Relaxed structures: P3221 SiO2(01-11) on P43212 ZnP2(001)

3 cells of SiO2(01-11) on 4 of ZnP2(001), with [10-1-1] along [100]; the film is strained by +4.1% and −2.6% in the plane and +0.3% along its normal. The learned potential PET-MAD placed the film on the substrate, for up to three pairs of terminations. DFT then relaxed up to 6 Å on each side of the interface, with the rest of the substrate held and the rest of the film rigid, and the same atoms of each slab alone.

The interface (108 O, 64 P, 54 Si and 32 Zn atoms), relaxed in r2SCAN+rVV10:
258
Lattice="10.0732 0 0 0 10.0732 0 0 0 50.4" pbc="T T F"
P 3.63 1.012 6.63
P 8.667 1.012 6.63
P 3.63 6.048 6.63
P 8.667 6.048 6.63
Zn 2.032 4.403 7.037
Zn 7.069 4.403 7.037
Zn 2.032 9.44 7.037
Zn 7.069 9.44 7.037
P 0.034 0.035 8.025
P 5.071 0.035 8.025
P 2.632 2.392 7.979
P 7.668 2.392 7.979
P 0.034 5.072 8.025
P 5.071 5.072 8.025
P 2.632 7.429 7.979
P 7.668 7.429 7.979
P 0.971 1.59 9.223
P 6.008 1.59 9.223
P 0.971 6.626 9.223
P 6.008 6.626 9.223
Zn 4.339 3.268 9.369
Zn 9.375 3.268 9.369
Zn 4.339 8.305 9.369
Zn 9.375 8.305 9.369
Zn 1.743 0.681 11.222
Zn 6.78 0.681 11.222
Zn 1.743 5.718 11.222
Zn 6.78 5.718 11.222
P 3.431 4.037 11.376
P 8.468 4.037 11.376
P 3.431 9.074 11.376
P 8.468 9.074 11.376
P 2.56 2.422 12.605
P 7.597 2.422 12.605
P 4.995 4.94 12.57
P 10.032 4.94 12.57
P 2.56 7.459 12.605
P 7.597 7.459 12.605
P 4.995 9.977 12.57
P 10.032 9.977 12.57
P 4.124 1.519 13.799
P 9.161 1.519 13.799
P 4.124 6.556 13.799
P 9.161 6.556 13.799
Zn 0.775 3.2 13.953
Zn 5.811 3.2 13.953
Zn 0.775 8.236 13.953
Zn 5.811 8.236 13.953
Zn 3.2 0.775 15.814
Zn 8.236 0.775 15.814
Zn 3.2 5.811 15.814
Zn 8.236 5.811 15.814
P 1.519 4.124 15.968
P 6.556 4.124 15.968
P 1.519 9.161 15.968
P 6.556 9.161 15.968
P 2.422 2.56 17.162
P 7.459 2.56 17.162
P 4.94 4.995 17.196
P 9.977 4.995 17.196
P 2.422 7.597 17.162
P 7.459 7.597 17.162
P 4.94 10.032 17.196
P 9.977 10.032 17.196
P 4.051 3.44 18.396
P 9.067 3.428 18.381
P 4.043 8.458 18.408
P 9.069 8.462 18.396
Zn 0.667 1.743 18.505
Zn 0.691 6.799 18.543
Zn 5.72 1.731 18.556
Zn 5.723 6.766 18.572
Zn 8.287 4.394 20.343
P 1.611 0.94 20.448
Zn 3.344 4.444 20.387
Zn 8.281 9.315 20.427
Zn 3.301 9.339 20.459
P 6.607 0.922 20.577
P 1.646 6.158 20.568
P 6.594 6.05 20.665
P 2.428 2.653 21.554
P 0.086 5.068 21.578
P 10.072 0.131 21.663
P 7.529 2.594 21.716
P 5.073 0.049 21.855
P 5.099 5.106 21.927
P 7.522 7.604 21.911
P 2.455 7.723 21.95
Zn 9.516 2.093 22.815
Zn 4.117 1.91 22.918
P 1.118 3.671 22.939
P 6.032 3.348 23.028
P 0.705 8.636 22.986
Zn 9.367 6.662 23.096
P 5.84 8.449 23.088
Zn 4.035 6.66 23.332
O 6.622 9.156 24.337
O 3.378 2.396 24.565
O 9.947 5.984 24.717
Si 6.848 2.969 25.232
Si 0.345 9.403 25.167
O 8.257 2.147 25.338
O 0.372 0.937 25.415
Si 3.578 6.152 25.526
O 8.941 8.822 25.518
O 6.965 6.945 25.643
Si 7.346 8.512 25.684
O 3.851 0.126 25.777
Si 4.047 1.756 25.833
O 0.404 3.577 25.799
O 5.679 2.074 25.876
O 7.212 4.366 25.929
Si 0.58 5.21 25.888
O 1.533 8.756 26.013
Si 9.711 2.225 26.142
O 2.181 5.508 26.063
O 4.838 5.292 26.159
O 3.86 7.618 26.247
Si 6.38 5.656 26.445
Si 3.074 8.988 26.496
O 6.799 9.173 27.042
O 3.381 2.308 27.185
O 9.904 5.638 27.266
O 9.647 2.11 27.766
O 6.667 5.858 28.012
O 3.037 9.251 28.08
Si 6.678 9.29 28.667
Si 3.282 2.559 28.761
Si 10.006 5.837 28.846
O 6.804 0.782 29.035
O 6.697 3.384 28.986
O 3.398 6.749 29.006
O 0.09 10.042 29.019
O 3.538 4.124 29.078
Si 0.279 1.573 29.153
O 1.838 2.007 29.243
O 0.126 7.411 29.157
Si 3.713 8.326 29.216
O 5.315 8.608 29.211
Si 7.115 4.932 29.259
O 7.93 8.571 29.378
O 4.503 1.817 29.521
O 1.238 5.133 29.461
O 8.7 5.146 29.521
Si 6.092 2.061 29.712
Si 2.807 5.413 29.702
Si 9.505 8.744 29.712
O 9.674 2.094 30.544
O 6.316 5.451 30.544
O 2.958 8.809 30.544
O 6.403 2.185 31.295
O 3.045 5.543 31.295
O 9.761 8.9 31.295
Si 9.808 2.3 32.141
Si 6.45 5.657 32.141
Si 3.092 9.015 32.141
O 3.238 3.139 32.341
O 9.954 6.497 32.341
O 6.596 9.854 32.341
O 3.354 0.506 32.458
O 10.07 3.864 32.458
O 6.712 7.222 32.458
Si 6.904 1.358 32.584
Si 3.547 4.716 32.584
Si 0.189 8.074 32.584
O 1.044 1.554 32.708
O 7.759 4.912 32.708
O 4.402 8.27 32.708
O 8.481 1.67 32.828
O 5.123 5.028 32.828
O 1.766 8.386 32.828
Si 2.608 1.813 33.028
Si 9.323 5.171 33.028
Si 5.965 8.529 33.028
O 6.077 1.855 33.876
O 2.719 5.213 33.876
O 9.434 8.57 33.876
O 2.806 1.946 34.626
O 9.522 5.303 34.626
O 6.164 8.661 34.626
Si 6.211 2.061 35.473
Si 2.853 5.419 35.473
Si 9.569 8.776 35.473
O 9.715 2.9 35.672
O 6.357 6.258 35.672
O 2.999 9.615 35.672
O 9.831 0.267 35.79
O 6.473 3.625 35.79
O 3.115 6.983 35.79
Si 3.308 1.119 35.916
Si 10.023 4.477 35.916
Si 6.666 7.835 35.916
O 7.52 1.315 36.04
O 4.162 4.673 36.04
O 0.805 8.031 36.04
O 4.885 1.431 36.16
O 1.527 4.789 36.16
O 8.242 8.147 36.16
Si 9.084 1.574 36.359
Si 5.726 4.932 36.359
Si 2.369 8.29 36.359
O 2.48 1.616 37.207
O 9.195 4.973 37.207
O 5.838 8.331 37.207
O 9.283 1.707 37.958
O 5.925 5.064 37.958
O 2.567 8.422 37.958
Si 2.633 1.847 38.796
Si 9.348 5.205 38.796
Si 5.991 8.562 38.796
O 6.184 2.646 38.88
O 2.826 6.003 38.88
O 9.541 9.361 38.88
O 6.218 0.051 39.077
O 2.86 3.408 39.077
O 9.575 6.766 39.077
Si 9.796 0.848 39.213
Si 6.438 4.206 39.213
Si 3.08 7.564 39.213
O 3.94 1.119 39.381
O 0.582 4.477 39.381
O 7.298 7.834 39.381
O 1.302 1.22 39.569
O 8.018 4.578 39.569
O 4.66 7.936 39.569
Si 5.524 1.379 39.667
Si 2.167 4.737 39.667
Si 8.882 8.094 39.667
O 8.916 1.252 40.495
O 5.558 4.61 40.495
O 2.2 7.968 40.495
O 5.796 1.614 41.219
O 2.439 4.972 41.219
O 9.154 8.33 41.219
Si 8.977 1.597 42.067
O 2.654 2.539 42.062
O 9.284 3.209 42.131
Si 5.619 4.955 42.067
O 9.369 5.897 42.062
O 5.927 6.567 42.131
Si 2.261 8.312 42.067
O 6.011 9.255 42.062
O 2.569 9.925 42.131
Si 1.851 1.231 42.248
Si 8.566 4.588 42.248
Si 5.208 7.946 42.248
Si 6.072 0.814 42.644
Si 2.714 4.172 42.644
Si 9.43 7.529 42.644
O 0.335 1.047 42.654
O 7.05 4.405 42.654
O 3.693 7.763 42.654
O 7.706 1.091 42.855
O 4.348 4.449 42.855
O 0.99 7.807 42.855
O 5.087 1.04 43.79
O 1.729 4.398 43.79
O 8.445 7.755 43.79

The strained slab of P3221 SiO2(01-11) alone (108 O and 54 Si atoms), relaxed in r2SCAN+rVV10:
162
Lattice="10.0732 0 0 0 10.0732 0 0 0 32" pbc="T T F"
O 3.628 2.85 6.643
O 1.962 5.706 6.609
O 8.665 9.082 6.595
O 4.891 5.545 7.293
O 1.429 8.807 7.337
O 3.729 0.198 7.514
O 0.453 3.528 7.482
Si 3.341 5.975 7.515
O 7.272 6.89 7.476
Si 10.019 9.373 7.543
O 0.213 0.882 7.663
O 3.606 7.565 7.698
Si 3.927 1.843 7.754
O 7.028 4.279 7.893
Si 1.236 4.902 7.864
Si 7.887 8.34 7.857
Si 6.3 5.718 8.028
Si 2.907 8.99 8.018
Si 9.848 2.29 8.275
O 5.536 1.986 8.394
O 8.223 2.148 8.368
Si 6.823 2.859 8.593
O 2.656 5.058 8.73
O 0.137 5.705 8.795
O 9.276 8.498 8.754
O 6.751 9.082 8.758
O 3.042 2.083 9.141
O 6.218 5.873 9.672
O 2.838 9.039 9.656
O 0.24 2.459 9.802
O 6.689 3.341 10.448
Si 10.057 5.854 10.404
Si 6.649 9.256 10.374
Si 3.258 2.408 10.677
O 3.426 6.692 10.747
O 0.065 10.059 10.748
O 6.924 0.755 10.752
Si 6.984 5.059 10.832
O 8.584 5.227 10.816
O 0.126 7.361 10.944
Si 3.622 8.302 10.862
O 5.216 8.695 10.868
O 3.547 3.97 11.015
Si 0.508 1.507 11.065
O 7.87 8.515 11.145
O 4.594 1.689 11.232
O 1.194 5.086 11.153
Si 6.134 1.976 11.414
Si 2.785 5.345 11.395
Si 9.473 8.722 11.395
O 2.043 1.73 11.513
O 9.665 2.095 12.237
O 6.307 5.453 12.237
O 2.95 8.811 12.237
O 6.395 2.187 12.988
O 3.037 5.544 12.988
O 9.752 8.902 12.988
Si 9.8 2.302 13.835
Si 6.442 5.659 13.835
Si 3.084 9.017 13.835
O 3.23 3.14 14.034
O 9.946 6.498 14.034
O 6.588 9.856 14.034
O 3.346 0.508 14.152
O 10.061 3.866 14.152
O 6.704 7.224 14.152
Si 6.896 1.36 14.278
Si 3.538 4.718 14.278
Si 0.181 8.075 14.278
O 1.035 1.556 14.402
O 7.751 4.914 14.402
O 4.393 8.272 14.402
O 8.473 1.672 14.522
O 5.115 5.03 14.522
O 1.757 8.388 14.522
Si 2.599 1.815 14.721
Si 9.315 5.173 14.721
Si 5.957 8.531 14.721
O 6.068 1.856 15.569
O 2.711 5.214 15.569
O 9.426 8.572 15.569
O 2.798 1.948 16.32
O 9.513 5.305 16.32
O 6.156 8.663 16.32
Si 6.203 2.063 17.166
Si 2.845 5.42 17.166
Si 9.561 8.778 17.166
O 9.707 2.902 17.366
O 6.349 6.259 17.366
O 2.991 9.617 17.366
O 9.822 0.269 17.483
O 6.465 3.627 17.483
O 3.107 6.985 17.483
Si 3.3 1.121 17.609
Si 10.015 4.479 17.609
Si 6.657 7.836 17.609
O 7.512 1.317 17.733
O 4.154 4.675 17.733
O 0.796 8.033 17.733
O 4.876 1.433 17.854
O 1.518 4.791 17.854
O 8.234 8.149 17.854
Si 9.076 1.576 18.053
Si 5.718 4.934 18.053
Si 2.36 8.292 18.053
O 2.472 1.618 18.901
O 9.187 4.975 18.901
O 5.83 8.333 18.901
O 9.274 1.709 19.651
O 5.917 5.066 19.651
O 2.559 8.424 19.651
Si 2.625 1.849 20.489
Si 9.34 5.207 20.489
Si 5.982 8.564 20.489
O 6.175 2.647 20.573
O 2.817 6.005 20.573
O 9.533 9.363 20.573
O 6.209 0.052 20.771
O 2.852 3.41 20.771
O 9.567 6.768 20.771
Si 9.787 0.85 20.906
Si 6.429 4.208 20.906
Si 3.072 7.566 20.906
O 3.932 1.121 21.075
O 0.574 4.479 21.075
O 7.289 7.836 21.075
O 1.294 1.222 21.262
O 8.01 4.58 21.262
O 4.652 7.938 21.262
Si 5.516 1.381 21.36
Si 2.158 4.738 21.36
Si 8.874 8.096 21.36
O 8.908 1.254 22.188
O 5.55 4.612 22.188
O 2.192 7.969 22.188
O 5.788 1.616 22.912
O 2.43 4.974 22.912
O 9.146 8.332 22.912
Si 8.969 1.599 23.761
O 2.645 2.541 23.755
O 9.276 3.211 23.824
Si 5.611 4.956 23.761
O 9.361 5.899 23.755
O 5.918 6.569 23.824
Si 2.253 8.314 23.761
O 6.003 9.256 23.755
O 2.561 9.927 23.824
Si 1.842 1.233 23.942
Si 8.558 4.59 23.942
Si 5.2 7.948 23.942
Si 6.064 0.816 24.338
O 0.327 1.049 24.348
Si 2.706 4.173 24.338
O 7.042 4.407 24.348
Si 9.421 7.531 24.338
O 3.684 7.764 24.348
O 7.697 1.093 24.548
O 4.34 4.451 24.548
O 0.982 7.808 24.548
O 5.079 1.042 25.483
O 1.721 4.399 25.483
O 8.437 7.757 25.483
